Orthorhombic Y4Al5Zn from first principles

This crystal was built from Y2Ga3 (Cmcm; itself a constructed crystal) by replacing Ga by Al, then replacing 16.7% of the Al by Zn in an ordered pattern.

The geometry is from r2SCAN (our DFT code, 500 eV cutoff) under symmetry constraints. Single-point runs followed with the hybrid HSE06 (our DFT code). Values from PBEsol (our DFT code) and the machine-learned potential PET-MAD-S 1.6 follow a separate relaxation.

Computing times, on virtual CPUs of a shared AMD EPYC server
Method | k-points | One run
r2SCAN (our DFT code) | 8×10×10 | 4.4 min on 1 CPU
r2SCAN (VASP) | 8×10×10 | not given
PBEsol (our DFT code) | 8×10×10 | 2.4 min on 1 CPU
HSE06 (our DFT code) | 8×10×10 | 92 s on 16 CPUs
PET-MAD-S 1.6 | n/a | under 1 s on 1 CPU
One run is the wall time to compute the 10-atom cell from scratch, at fixed geometry with those k-points, plus any analysis of its bands, orbitals and charges, which differs between methods.

HSE06 tends to make a metal's bands too wide and its moments too large, so a GGA is often nearer to measurement. The density of states is a broadened average over interpolated bands, and can be 20% or more from the value at the Fermi level itself.

The crystal is orthorhombic (Amm2). Its primitive cell in extended XYZ format, in Å:
10
Lattice="0 0 -4.4712 -3.6739 0 0 -1.8369 13.5894 0" pbc="T T T"
Zn -3.674 10.355 -3.353
Al -1.837 3.225 -1.118
Al -3.674 12.893 -3.353
Al -1.837 0.625 -1.118
Al -1.837 4.649 -3.353
Al -3.674 8.982 -1.118
Y -3.674 1.938 -3.353
Y -1.837 11.624 -1.118
Y -1.837 7.928 -3.353
Y -3.674 5.727 -1.118

Formation energy (eV/atom): r2SCAN gives −0.507, PBEsol gives −0.462, PET-MAD-S 1.6 gives −0.499
Volume per atom (Å³): r2SCAN gives 22.32, PBEsol gives 21.57, PET-MAD-S 1.6 gives 22.46
Bulk modulus (GPa): PET-MAD-S 1.6 gives 61
Density of states within 0.4 eV of E_F (states/eV per atom): r2SCAN gives 0.64, HSE06 gives 0.56, PBEsol gives 0.70

It has no band gap in r2SCAN, and the states at the Fermi level are mainly Y d. It has none in HSE06 either.

At 0 K, PET-MAD-S 1.6 finds a vibration that is very soft or unstable. Its r2SCAN energy of mixing from Y2Al3 and Y2Zn3 in the Cmcm structure is −7 meV/atom.